Relaxed point defects in PbC2O6 (P21/c)

Each is one defect in a periodic cell, named by the atoms that it adds and removes. Nearby atoms may have rearranged, and its site needn't be the most stable one. Unless it was free, the lattice is the bulk crystal's, which may come from another functional.

One interstitial He atom (C16HeO48Pb8), relaxed in r2SCAN with the lattice free:
73
Lattice="0.2172 -5.6596 -8.0761 -0.2105 -5.6416 8.064 -9.6291 -16.9459 0.0393" pbc="T T T"
C -7.044 -18.458 -6.836
O -3.486 -12.792 -6.78
O -5.419 -16.046 -6.18
O -1.529 -7.638 -5.866
O -8.284 -21.207 -5.266
C -4.734 -15.634 -5.178
C 0.071 -4.374 -5.213
O -5.338 -15.365 -4.079
O -0.534 -4.093 -4.118
Pb -7.143 -19.798 -4.017
Pb -2.323 -8.491 -4.027
O -8.944 -24.187 -3.883
O -4.123 -12.869 -3.869
C -4.743 -12.594 -2.778
O -1.203 -7.066 -2.755
C 0.071 -6.957 -2.83
O -6.01 -18.397 -2.747
O -6.015 -12.726 -2.698
O -7.934 -20.649 -2.17
O -3.115 -15.012 -2.152
O -3.097 -9.36 -2.184
O -8.88 -23.469 -1.794
O -8.868 -17.813 -1.789
O -4.073 -12.147 -1.78
O -6.008 -15.707 -1.314
O -1.142 -9.883 -1.258
C -7.26 -21.048 -1.156
C -7.258 -15.493 -1.169
C -2.414 -9.764 -1.178
O -1.156 -4.248 -1.247
O -7.878 -21.313 -0.064
O -3.021 -15.813 -0.091
O -7.846 -15.737 -0.052
O -3.024 -10.011 -0.074
Pb -4.845 -17.042 0.017
Pb -0.024 -11.312 0.008
Pb -0.028 -5.661 0.014
O -6.661 -18.261 0.141
He -4.866 -14.155 0.096
O -1.836 -12.534 0.12
Pb -4.84 -11.229 0.052
O -1.808 -6.956 0.132
O -6.667 -12.454 0.158
C -7.271 -18.508 1.245
C -2.424 -12.775 1.238
C -2.425 -7.222 1.224
O -8.531 -24.022 1.315
O -8.542 -18.385 1.326
O -3.673 -12.558 1.384
O -5.615 -16.135 1.854
O -0.817 -10.456 1.856
O -0.806 -4.8 1.862
O -6.588 -18.914 2.25
O -6.572 -13.26 2.218
O -1.751 -7.62 2.239
O -8.483 -21.204 2.823
C -4.944 -15.679 2.848
O -3.673 -15.542 2.764
O -3.677 -9.871 2.814
C -0.128 -4.368 2.859
O -5.563 -15.4 3.939
O -0.742 -4.084 3.951
Pb -7.363 -19.778 4.094
O -4.348 -12.904 4.147
Pb -2.543 -8.471 4.085
O -9.152 -24.177 4.186
C -4.952 -12.636 5.246
C -9.757 -23.895 5.281
O -1.402 -7.062 5.334
O -8.154 -20.632 5.935
O -4.267 -12.226 6.249
O -6.199 -15.478 6.848
C -2.643 -9.812 6.904
